Relaxed surfaces of Li2Pt3P (P4332)

Miller indices refer to the conventional cell with roughly a = 7.1 Å. A slab's termination, or an adsorbate's site, needn't be the most stable one. Unless it was free, the lattice is the bulk crystal's, which may come from another functional.

A (111) slab (16 Li, 8 P and 24 Pt atoms), relaxed in RPBE with the first 21 atoms held:
48
Lattice="10.2056 0 0 5.1028 8.8383 0 0 0 21.8702" pbc="T T F"
P 2.551 0 9.211
Pt 8.127 0 9.211
Pt 1.04 1.801 9.211
P 8.93 2.21 9.211
P 3.827 6.629 9.211
Pt 6.142 7.038 9.211
Pt 3.827 1.937 9.597
Pt 6.615 2.346 9.597
Pt 4.867 4.556 9.597
Li 12.317 4.165 10.594
Li 7.654 4.927 10.594
Li 10.645 8.585 10.594
Li 0 0 11.312
P 5.103 2.946 11.294
Pt 9.733 2.946 11.294
Li 10.206 5.892 11.276
Pt 12.993 6.956 11.294
Pt 7.89 7.774 11.294
Li 7.654 0.965 11.994
Li 2.112 1.727 11.994
Li 5.542 6.146 11.994
Pt 2.974 1.019 7.188
Pt 7.837 2.066 7.188
Pt 4.498 5.754 7.188
P 10.206 5.892 7.178
Li 0 0 7.428
Li 5.103 2.946 7.382
Li 5.725 0.113 7.764
Li 2.338 3.824 7.764
Li 7.245 4.901 7.764
Pt 9.958 4.277 8.828
Pt 11.729 6.485 8.828
Pt 8.931 6.915 8.828
Pt 4.899 1.327 13.024
Pt 6.607 3.58 13.024
Pt 3.802 3.932 13.024
P 8.927 3.624 13.385
Pt 11.249 4.189 13.38
Pt 8.209 5.84 13.38
P 12.809 5.919 13.385
Pt 11.159 7.647 13.38
P 8.88 8.133 13.385
Pt 9.949 1.525 13.682
Pt 14.117 7.853 13.682
Pt 6.552 8.299 13.682
Li 7.26 1.045 14.535
Li 2.378 2.029 14.535
Li 5.671 5.765 14.535

A (111) slab (16 Li, 8 P and 24 Pt atoms), relaxed in RPBE with the first 30 atoms held:
48
Lattice="10.2056 0 0 5.1028 8.8383 0 0 0 21.8702" pbc="T T F"
Pt 2.974 1.019 5.938
Pt 7.837 2.066 5.938
Pt 4.498 5.754 5.938
P 10.206 5.892 5.928
Li 5.103 2.946 6.132
Li 0 0 6.178
Li 5.725 0.113 6.514
Li 2.338 3.824 6.514
Li 7.245 4.901 6.514
Pt 9.958 4.277 7.578
Pt 11.729 6.485 7.578
Pt 8.931 6.915 7.578
P 2.551 0 7.961
Pt 8.127 0 7.961
Pt 1.04 1.801 7.961
P 8.93 2.21 7.961
P 3.827 6.629 7.961
Pt 6.142 7.038 7.961
Pt 3.827 1.937 8.347
Pt 6.615 2.346 8.347
Pt 4.867 4.556 8.347
Li 12.317 4.165 9.344
Li 7.654 4.927 9.344
Li 10.645 8.585 9.344
P 5.103 2.946 10.044
Pt 9.733 2.946 10.044
Li 10.206 5.892 10.026
Pt 12.993 6.956 10.044
Pt 7.89 7.774 10.044
Li 0 0 10.062
Li 7.654 0.982 10.64
Li 2.126 1.719 10.64
Li 5.528 6.138 10.64
Pt 4.898 1.325 11.765
Pt 6.61 3.579 11.765
Pt 3.801 3.934 11.765
P 8.929 3.623 12.136
Pt 11.25 4.191 12.122
Pt 8.211 5.839 12.122
P 12.809 5.921 12.136
Pt 11.157 7.647 12.122
P 8.879 8.132 12.136
Pt 9.953 1.523 12.417
Pt 14.116 7.858 12.417
Pt 6.548 8.296 12.417
Li 7.273 1.058 13.232
Li 2.382 2.011 13.232
Li 5.653 5.77 13.232

A (111) slab (16 Li, 8 P and 24 Pt atoms), relaxed in RPBE with the first 27 atoms held:
48
Lattice="10.2056 0 0 5.1028 8.8383 0 0 0 21.8702" pbc="T T F"
Li 7.26 1.045 6.085
Li 2.378 2.029 6.085
Li 5.671 5.765 6.085
Pt 9.949 1.525 6.938
Pt 14.117 7.853 6.938
Pt 6.552 8.299 6.938
P 8.927 3.624 7.235
Pt 11.249 4.189 7.24
Pt 8.209 5.84 7.24
P 12.809 5.919 7.235
Pt 11.159 7.647 7.24
P 8.88 8.133 7.235
Pt 4.899 1.327 7.596
Pt 6.607 3.58 7.596
Pt 3.802 3.932 7.596
Li 7.654 0.965 8.626
Li 2.112 1.727 8.626
Li 5.542 6.146 8.626
Li 0 0 9.309
P 5.103 2.946 9.326
Pt 9.733 2.946 9.326
Li 10.206 5.892 9.344
Pt 12.993 6.956 9.326
Pt 7.89 7.774 9.326
Li 12.317 4.165 10.026
Li 7.654 4.927 10.026
Li 10.645 8.585 10.026
Pt 3.762 2.04 10.985
Pt 6.558 2.238 10.985
Pt 4.989 4.56 10.985
P 2.571 0.019 11.408
Pt 11.224 1.796 11.433
P 8.904 2.217 11.408
P 3.834 6.602 11.408
Pt 6.149 7.058 11.433
Pt 13.244 8.823 11.433
Pt 9.941 4.278 11.792
Pt 11.736 6.47 11.792
Pt 8.94 6.929 11.792
Li 5.729 0.096 12.872
Li 2.322 3.829 12.872
Li 7.258 4.913 12.872
Li 0 0 13.222
Li 5.103 2.946 13.208
Pt 3.008 1.045 13.413
Pt 7.797 2.083 13.413
Pt 4.503 5.711 13.413
P 10.206 5.892 13.441

A (111) slab with H added as an adsorbate (1 H, 16 Li, 8 P and 24 Pt atoms), relaxed in RPBE with the first 27 atoms held:
49
Lattice="10.2056 0 0 5.1028 8.8383 0 0 0 21.8702" pbc="T T F"
Li 7.26 1.045 6.085
Li 2.378 2.029 6.085
Li 5.671 5.765 6.085
Pt 9.949 1.525 6.938
Pt 14.117 7.853 6.938
Pt 6.552 8.299 6.938
P 8.927 3.624 7.235
Pt 11.249 4.189 7.24
Pt 8.209 5.84 7.24
P 12.809 5.919 7.235
Pt 11.159 7.647 7.24
P 8.88 8.133 7.235
Pt 4.899 1.327 7.596
Pt 6.607 3.58 7.596
Pt 3.802 3.932 7.596
Li 7.654 0.965 8.626
Li 2.112 1.727 8.626
Li 5.542 6.146 8.626
Li 0 0 9.309
P 5.103 2.946 9.326
Pt 9.733 2.946 9.326
Li 10.206 5.892 9.344
Pt 12.993 6.956 9.326
Pt 7.89 7.774 9.326
Li 12.317 4.165 10.026
Li 7.654 4.927 10.026
Li 10.645 8.585 10.026
Pt 6.602 2.238 10.924
Pt 3.808 2.024 11.013
Pt 5.002 4.549 11.006
P 2.586 0.013 11.405
Pt 1.058 1.813 11.427
P 8.947 2.236 11.431
P 3.853 6.607 11.389
Pt 6.176 7.043 11.447
Pt 8.2 0.017 11.455
Pt 9.978 4.295 11.786
Pt 11.757 6.498 11.794
Pt 8.957 6.923 11.796
Li 5.75 0.106 12.875
Li 2.372 3.849 12.857
Li 7.324 4.854 12.966
Li 0.072 0.002 13.244
Li 5.192 2.947 13.285
Pt 2.98 1.035 13.42
Pt 7.683 2.054 13.428
Pt 4.522 5.771 13.411
P 10.236 5.904 13.444
H 7.057 2.94 14.65

A (111) slab with OH added as an adsorbate (1 H, 16 Li, 1 O, 8 P and 24 Pt atoms), relaxed in RPBE with the first 27 atoms held:
50
Lattice="10.2056 0 0 5.1028 8.8383 0 0 0 21.8702" pbc="T T F"
Li 7.26 1.045 6.085
Li 2.378 2.029 6.085
Li 5.671 5.765 6.085
Pt 9.949 1.525 6.938
Pt 14.117 7.853 6.938
Pt 6.552 8.299 6.938
P 8.927 3.624 7.235
Pt 11.249 4.189 7.24
Pt 8.209 5.84 7.24
P 12.809 5.919 7.235
Pt 11.159 7.647 7.24
P 8.88 8.133 7.235
Pt 4.899 1.327 7.596
Pt 6.607 3.58 7.596
Pt 3.802 3.932 7.596
Li 7.654 0.965 8.626
Li 2.112 1.727 8.626
Li 5.542 6.146 8.626
Li 0 0 9.309
P 5.103 2.946 9.326
Pt 9.733 2.946 9.326
Li 10.206 5.892 9.344
Pt 12.993 6.956 9.326
Pt 7.89 7.774 9.326
Li 12.317 4.165 10.026
Li 7.654 4.927 10.026
Li 10.645 8.585 10.026
Pt 3.712 2.008 10.921
Pt 6.507 2.214 11.034
Pt 4.94 4.514 11.037
P 2.455 0 11.337
Pt 11.178 1.79 11.415
P 8.856 2.27 11.409
P 3.831 6.587 11.394
Pt 6.164 6.972 11.375
Pt 13.281 8.83 11.414
Pt 9.918 4.32 11.771
Pt 11.754 6.462 11.792
Pt 8.949 6.97 11.912
Li 5.887 0.008 12.916
Li 7.286 4.869 12.854
Li 2.374 3.594 13.126
Li 5.155 8.718 13.194
Pt 3.28 0.703 13.304
Pt 7.826 2.05 13.435
Li 5.075 2.898 13.396
Pt 4.612 5.88 13.423
P 10.262 5.872 13.474
O 3.476 2.575 14.408
H 3.337 2.475 15.361

A (111) slab with OH added as an adsorbate (1 H, 16 Li, 1 O, 8 P and 24 Pt atoms), relaxed in RPBE with the first 27 atoms held:
50
Lattice="10.2056 0 0 5.1028 8.8383 0 0 0 21.8702" pbc="T T F"
Li 7.26 1.045 6.085
Li 2.378 2.029 6.085
Li 5.671 5.765 6.085
Pt 9.949 1.525 6.938
Pt 14.117 7.853 6.938
Pt 6.552 8.299 6.938
P 8.927 3.624 7.235
Pt 11.249 4.189 7.24
Pt 8.209 5.84 7.24
P 12.809 5.919 7.235
Pt 11.159 7.647 7.24
P 8.88 8.133 7.235
Pt 4.899 1.327 7.596
Pt 6.607 3.58 7.596
Pt 3.802 3.932 7.596
Li 7.654 0.965 8.626
Li 2.112 1.727 8.626
Li 5.542 6.146 8.626
Li 0 0 9.309
P 5.103 2.946 9.326
Pt 9.733 2.946 9.326
Li 10.206 5.892 9.344
Pt 12.993 6.956 9.326
Pt 7.89 7.774 9.326
Li 12.317 4.165 10.026
Li 7.654 4.927 10.026
Li 10.645 8.585 10.026
Pt 4.934 4.615 10.903
Pt 3.754 2.057 11.017
Pt 6.523 2.326 11.05
P 2.534 0.044 11.349
Pt 8.093 0.055 11.398
P 8.881 2.284 11.417
P 14.039 6.72 11.405
Pt 6.14 7.064 11.44
Pt 11.206 1.83 11.464
Pt 9.963 4.317 11.792
Pt 11.73 6.514 11.778
Pt 8.923 6.951 11.807
Li 7.252 4.882 12.8
Li 5.704 0.131 12.854
Li 2.309 3.796 13.219
Li 15.278 8.811 13.212
Pt 4.546 5.78 13.342
Pt 2.948 0.894 13.394
Pt 7.798 2.058 13.439
Li 4.96 2.969 13.432
P 10.212 5.929 13.442
O 3.808 4.117 14.489
H 3.711 4.302 15.435

A (210) slab with H added as an adsorbate (1 H, 24 Li, 12 P and 36 Pt atoms), relaxed in RPBE with the first 47 atoms held:
73
Lattice="7.2165 0 0 0 16.1365 0 0 0 23.6926" pbc="T T F"
P 4.149 1.701 6.013
P 6.409 6.211 6.266
Pt 2.275 13.588 6.347
Li 1.876 7.272 6.487
Li 6.939 12.51 6.523
Pt 2.666 0.071 6.669
Li 4.981 14.803 6.666
Pt 0.862 4.863 6.968
Pt 1.753 10.782 6.985
Li 0.372 1.734 7.159
Pt 6.695 8.313 7.179
Li 4.16 9.395 7.261
Pt 2.929 3.029 7.445
Pt 4.082 12.076 7.426
Pt 4.581 6.519 7.588
Pt 0.516 15.033 7.665
Pt 4.838 1.085 8.133
Li 5.706 3.914 8.278
P 2.811 5.228 8.356
Pt 6.368 10.763 8.406
P 0.993 9.315 8.61
Li 1.403 12.596 8.722
Li 3.25 14.514 8.747
Pt 2.418 7.507 9.12
Pt 5.921 13.46 9.09
Li 2.061 0.915 9.24
Li 6.957 6.334 9.214
P 6.333 15.794 9.298
Pt 1.232 3.84 9.471
P 4.574 11.644 9.64
Li 5.151 8.45 9.718
Pt 2.755 10.186 9.925
Pt 6.623 1.808 10.117
Li 3.859 2.854 10.157
Pt 4.189 5.748 10.289
Pt 0.853 14.619 10.491
Pt 4.461 16.04 10.702
Pt 0.581 8.775 10.903
Li 0.251 11.669 11.036
Pt 3.015 12.715 11.076
Pt 6.363 4.337 11.267
Li 1.542 6.073 11.475
P 0.965 2.879 11.553
Pt 4.84 10.683 11.721
P 2.724 14.865 11.894
Li 3.349 8.189 11.979
Li 5.669 13.608 11.952
Pt 2.322 1.059 12.101
Pt 6.026 7.029 12.066
Li 5.005 1.878 12.447
Li 6.874 16.12 12.444
P 4.588 5.249 12.584
Pt 2.757 3.77 12.773
P 6.405 9.303 12.836
Li 2.103 10.613 12.903
Pt 1.229 13.436 13.056
Pt 4.132 15.61 13.528
Pt 0.966 8.026 13.599
Pt 0.489 2.407 13.75
Pt 6.535 11.5 13.765
Li 0.543 5.115 13.894
Pt 3.053 6.225 14.007
Li 3.983 12.77 14.029
Pt 5.356 3.696 14.153
Pt 4.45 9.675 14.225
Pt 6.285 14.466 14.52
Li 1.381 15.839 14.529
Li 3.3 2.003 14.644
Li 5.461 7.281 14.689
Pt 5.845 0.94 14.908
P 2.785 8.324 14.94
P 0.556 12.828 15.181
H 5.465 2.566 15.535

A (210) slab with H added as an adsorbate (1 H, 24 Li, 12 P and 36 Pt atoms), relaxed in RPBE with the first 47 atoms held:
73
Lattice="7.2165 0 0 0 16.1365 0 0 0 23.6926" pbc="T T F"
P 4.149 1.701 6.013
P 6.409 6.211 6.266
Pt 2.275 13.588 6.347
Li 1.876 7.272 6.487
Li 6.939 12.51 6.523
Pt 2.666 0.071 6.669
Li 4.981 14.803 6.666
Pt 0.862 4.863 6.968
Pt 1.753 10.782 6.985
Li 0.372 1.734 7.159
Pt 6.695 8.313 7.179
Li 4.16 9.395 7.261
Pt 2.929 3.029 7.445
Pt 4.082 12.076 7.426
Pt 4.581 6.519 7.588
Pt 0.516 15.033 7.665
Pt 4.838 1.085 8.133
Li 5.706 3.914 8.278
P 2.811 5.228 8.356
Pt 6.368 10.763 8.406
P 0.993 9.315 8.61
Li 1.403 12.596 8.722
Li 3.25 14.514 8.747
Pt 2.418 7.507 9.12
Pt 5.921 13.46 9.09
Li 2.061 0.915 9.24
Li 6.957 6.334 9.214
P 6.333 15.794 9.298
Pt 1.232 3.84 9.471
P 4.574 11.644 9.64
Li 5.151 8.45 9.718
Pt 2.755 10.186 9.925
Pt 6.623 1.808 10.117
Li 3.859 2.854 10.157
Pt 4.189 5.748 10.289
Pt 0.853 14.619 10.491
Pt 4.461 16.04 10.702
Pt 0.581 8.775 10.903
Li 0.251 11.669 11.036
Pt 3.015 12.715 11.076
Pt 6.363 4.337 11.267
Li 1.542 6.073 11.475
P 0.965 2.879 11.553
Pt 4.84 10.683 11.721
P 2.724 14.865 11.894
Li 3.349 8.189 11.979
Li 5.669 13.608 11.952
Pt 2.324 1.075 12.106
Pt 6.034 7.014 12.084
Li 6.866 0.012 12.442
Li 5.016 1.924 12.467
P 4.608 5.222 12.596
Pt 2.753 3.783 12.789
P 6.423 9.282 12.82
Li 2.09 10.598 12.948
Pt 1.22 13.43 13.053
Pt 4.12 15.624 13.533
Pt 0.96 7.983 13.628
Pt 0.48 2.448 13.767
Pt 6.523 11.479 13.754
Li 0.527 5.136 13.926
Pt 3.058 6.197 14.045
Li 3.981 12.765 14.021
Pt 5.363 3.729 14.202
Pt 4.469 9.687 14.266
Pt 6.275 14.45 14.518
Li 1.378 15.851 14.522
Li 3.332 2.011 14.658
Li 5.459 7.268 14.684
Pt 5.887 0.933 14.842
P 2.795 8.317 14.967
P 0.533 12.813 15.174
H 2.472 8.36 16.364

A (210) slab with OH added as an adsorbate (1 H, 24 Li, 1 O, 12 P and 36 Pt atoms), relaxed in RPBE with the first 47 atoms held:
74
Lattice="7.2165 0 0 0 16.1365 0 0 0 23.6926" pbc="T T F"
P 4.149 1.701 6.013
P 6.409 6.211 6.266
Pt 2.275 13.588 6.347
Li 1.876 7.272 6.487
Li 6.939 12.51 6.523
Pt 2.666 0.071 6.669
Li 4.981 14.803 6.666
Pt 0.862 4.863 6.968
Pt 1.753 10.782 6.985
Li 0.372 1.734 7.159
Pt 6.695 8.313 7.179
Li 4.16 9.395 7.261
Pt 2.929 3.029 7.445
Pt 4.082 12.076 7.426
Pt 4.581 6.519 7.588
Pt 0.516 15.033 7.665
Pt 4.838 1.085 8.133
Li 5.706 3.914 8.278
P 2.811 5.228 8.356
Pt 6.368 10.763 8.406
P 0.993 9.315 8.61
Li 1.403 12.596 8.722
Li 3.25 14.514 8.747
Pt 2.418 7.507 9.12
Pt 5.921 13.46 9.09
Li 2.061 0.915 9.24
Li 6.957 6.334 9.214
P 6.333 15.794 9.298
Pt 1.232 3.84 9.471
P 4.574 11.644 9.64
Li 5.151 8.45 9.718
Pt 2.755 10.186 9.925
Pt 6.623 1.808 10.117
Li 3.859 2.854 10.157
Pt 4.189 5.748 10.289
Pt 0.853 14.619 10.491
Pt 4.461 16.04 10.702
Pt 0.581 8.775 10.903
Li 0.251 11.669 11.036
Pt 3.015 12.715 11.076
Pt 6.363 4.337 11.267
Li 1.542 6.073 11.475
P 0.965 2.879 11.553
Pt 4.84 10.683 11.721
P 2.724 14.865 11.894
Li 3.349 8.189 11.979
Li 5.669 13.608 11.952
Pt 2.338 1.077 12.03
Pt 6.041 7.029 12.072
Li 6.958 0.007 12.489
Li 5.003 1.895 12.454
P 4.601 5.264 12.578
Pt 2.82 3.749 12.731
P 6.434 9.318 12.843
Li 2.103 10.62 12.918
Pt 1.24 13.456 13.073
Pt 4.154 15.646 13.482
Pt 0.982 8.014 13.601
Pt 0.604 2.469 13.793
Pt 6.542 11.513 13.751
Li 0.559 5.142 13.88
Pt 3.077 6.201 14.02
Li 3.987 12.808 14.017
Pt 5.418 3.739 14.103
Pt 4.476 9.657 14.221
Pt 6.282 14.456 14.513
Li 5.485 7.251 14.694
Pt 5.898 0.957 14.769
Li 3.342 2.08 14.923
P 2.809 8.308 14.929
Li 1.419 15.953 14.932
P 0.544 12.839 15.192
O 1.733 1.513 15.679
H 1.27 1.842 16.462

A (210) slab with OH added as an adsorbate (1 H, 24 Li, 1 O, 12 P and 36 Pt atoms), relaxed in RPBE with the first 47 atoms held:
74
Lattice="7.2165 0 0 0 16.1365 0 0 0 23.6926" pbc="T T F"
P 4.149 1.701 6.013
P 6.409 6.211 6.266
Pt 2.275 13.588 6.347
Li 1.876 7.272 6.487
Li 6.939 12.51 6.523
Pt 2.666 0.071 6.669
Li 4.981 14.803 6.666
Pt 0.862 4.863 6.968
Pt 1.753 10.782 6.985
Li 0.372 1.734 7.159
Pt 6.695 8.313 7.179
Li 4.16 9.395 7.261
Pt 2.929 3.029 7.445
Pt 4.082 12.076 7.426
Pt 4.581 6.519 7.588
Pt 0.516 15.033 7.665
Pt 4.838 1.085 8.133
Li 5.706 3.914 8.278
P 2.811 5.228 8.356
Pt 6.368 10.763 8.406
P 0.993 9.315 8.61
Li 1.403 12.596 8.722
Li 3.25 14.514 8.747
Pt 2.418 7.507 9.12
Pt 5.921 13.46 9.09
Li 2.061 0.915 9.24
Li 6.957 6.334 9.214
P 6.333 15.794 9.298
Pt 1.232 3.84 9.471
P 4.574 11.644 9.64
Li 5.151 8.45 9.718
Pt 2.755 10.186 9.925
Pt 6.623 1.808 10.117
Li 3.859 2.854 10.157
Pt 4.189 5.748 10.289
Pt 0.853 14.619 10.491
Pt 4.461 16.04 10.702
Pt 0.581 8.775 10.903
Li 0.251 11.669 11.036
Pt 3.015 12.715 11.076
Pt 6.363 4.337 11.267
Li 1.542 6.073 11.475
P 0.965 2.879 11.553
Pt 4.84 10.683 11.721
P 2.724 14.865 11.894
Li 3.349 8.189 11.979
Li 5.669 13.608 11.952
Pt 2.313 1.063 12.102
Pt 5.974 7.053 12.069
Li 6.862 0.013 12.439
Li 4.988 1.903 12.456
P 4.612 5.176 12.563
Pt 2.742 3.763 12.82
P 6.423 9.299 12.824
Li 2.111 10.574 12.924
Pt 1.242 13.44 13.066
Pt 4.111 15.609 13.54
Pt 0.996 8.034 13.558
Pt 6.556 11.496 13.739
Pt 0.47 2.453 13.763
Pt 3.142 6.249 13.96
Li 3.995 12.746 14.028
Pt 5.337 3.676 14.167
Pt 4.534 9.639 14.225
Pt 6.275 14.434 14.511
Li 1.357 15.867 14.531
Li 3.337 1.986 14.661
Li 0.635 5.115 14.699
Pt 5.891 0.913 14.83
P 2.838 8.333 14.887
Li 5.542 7.072 15.092
P 0.548 12.818 15.182
O 7.072 6.402 15.735
H 0.344 6.789 16.474

A (210) slab with OH added as an adsorbate (1 H, 24 Li, 1 O, 12 P and 36 Pt atoms), relaxed in RPBE with the first 47 atoms held:
74
Lattice="7.2165 0 0 0 16.1365 0 0 0 23.6926" pbc="T T F"
P 4.149 1.701 6.013
P 6.409 6.211 6.266
Pt 2.275 13.588 6.347
Li 1.876 7.272 6.487
Li 6.939 12.51 6.523
Pt 2.666 0.071 6.669
Li 4.981 14.803 6.666
Pt 0.862 4.863 6.968
Pt 1.753 10.782 6.985
Li 0.372 1.734 7.159
Pt 6.695 8.313 7.179
Li 4.16 9.395 7.261
Pt 2.929 3.029 7.445
Pt 4.082 12.076 7.426
Pt 4.581 6.519 7.588
Pt 0.516 15.033 7.665
Pt 4.838 1.085 8.133
Li 5.706 3.914 8.278
P 2.811 5.228 8.356
Pt 6.368 10.763 8.406
P 0.993 9.315 8.61
Li 1.403 12.596 8.722
Li 3.25 14.514 8.747
Pt 2.418 7.507 9.12
Pt 5.921 13.46 9.09
Li 2.061 0.915 9.24
Li 6.957 6.334 9.214
P 6.333 15.794 9.298
Pt 1.232 3.84 9.471
P 4.574 11.644 9.64
Li 5.151 8.45 9.718
Pt 2.755 10.186 9.925
Pt 6.623 1.808 10.117
Li 3.859 2.854 10.157
Pt 4.189 5.748 10.289
Pt 0.853 14.619 10.491
Pt 4.461 16.04 10.702
Pt 0.581 8.775 10.903
Li 0.251 11.669 11.036
Pt 3.015 12.715 11.076
Pt 6.363 4.337 11.267
Li 1.542 6.073 11.475
P 0.965 2.879 11.553
Pt 4.84 10.683 11.721
P 2.724 14.865 11.894
Li 3.349 8.189 11.979
Li 5.669 13.608 11.952
Pt 2.323 1.072 12.095
Pt 6.033 6.995 12.078
Li 4.992 1.99 12.481
P 4.563 5.189 12.55
Li 7.078 0.009 12.682
P 6.446 9.278 12.831
Pt 2.733 3.708 12.858
Pt 1.175 13.51 13.043
Li 2.208 10.796 13.084
Pt 4.272 15.658 13.399
Pt 1.005 7.986 13.59
Pt 0.343 2.562 13.738
Pt 6.587 11.457 13.715
Li 0.493 5.175 13.913
Pt 3.095 6.164 14.04
Pt 4.547 9.582 14.219
Pt 5.212 3.828 14.294
Li 5.484 7.172 14.715
Pt 6.33 14.632 14.664
Pt 5.71 1.137 14.873
Li 2.912 1.606 14.902
P 2.835 8.279 14.915
P 0.483 12.867 15.154
Li 2.545 14.839 15.237
O 2.3 0.302 16.226
Li 0.493 0.36 16.177
H 2.836 0.354 17.031

A (210) slab (24 Li, 12 P and 36 Pt atoms), relaxed in RPBE with the first 47 atoms held:
72
Lattice="7.2165 0 0 0 16.1365 0 0 0 23.6926" pbc="T T F"
P 4.149 1.701 6.013
P 6.409 6.211 6.266
Pt 2.275 13.588 6.347
Li 1.876 7.272 6.487
Li 6.939 12.51 6.523
Pt 2.666 0.071 6.669
Li 4.981 14.803 6.666
Pt 0.862 4.863 6.968
Pt 1.753 10.782 6.985
Li 0.372 1.734 7.159
Pt 6.695 8.313 7.179
Li 4.16 9.395 7.261
Pt 2.929 3.029 7.445
Pt 4.082 12.076 7.426
Pt 4.581 6.519 7.588
Pt 0.516 15.033 7.665
Pt 4.838 1.085 8.133
Li 5.706 3.914 8.278
P 2.811 5.228 8.356
Pt 6.368 10.763 8.406
P 0.993 9.315 8.61
Li 1.403 12.596 8.722
Li 3.25 14.514 8.747
Pt 2.418 7.507 9.12
Pt 5.921 13.46 9.09
Li 2.061 0.915 9.24
Li 6.957 6.334 9.214
P 6.333 15.794 9.298
Pt 1.232 3.84 9.471
P 4.574 11.644 9.64
Li 5.151 8.45 9.718
Pt 2.755 10.186 9.925
Pt 6.623 1.808 10.117
Li 3.859 2.854 10.157
Pt 4.189 5.748 10.289
Pt 0.853 14.619 10.491
Pt 4.461 16.04 10.702
Pt 0.581 8.775 10.903
Li 0.251 11.669 11.036
Pt 3.015 12.715 11.076
Pt 6.363 4.337 11.267
Li 1.542 6.073 11.475
P 0.965 2.879 11.553
Pt 4.84 10.683 11.721
P 2.724 14.865 11.894
Li 3.349 8.189 11.979
Li 5.669 13.608 11.952
Pt 2.311 1.061 12.107
Pt 6.025 7.014 12.075
Li 6.859 0.014 12.442
Li 5.005 1.923 12.473
P 4.6 5.206 12.583
Pt 2.76 3.755 12.792
P 6.418 9.295 12.834
Li 2.099 10.605 12.911
Pt 1.229 13.438 13.06
Pt 4.115 15.621 13.537
Pt 0.973 8.005 13.603
Pt 6.538 11.493 13.75
Pt 0.471 2.454 13.764
Li 0.553 5.129 13.937
Pt 3.084 6.209 14.01
Li 3.981 12.776 14.027
Pt 5.357 3.739 14.207
Pt 4.471 9.657 14.223
Pt 6.273 14.452 14.518
Li 1.37 15.858 14.525
Li 3.331 2.007 14.674
Li 5.484 7.251 14.708
Pt 5.885 0.935 14.841
P 2.801 8.312 14.924
P 0.537 12.824 15.18
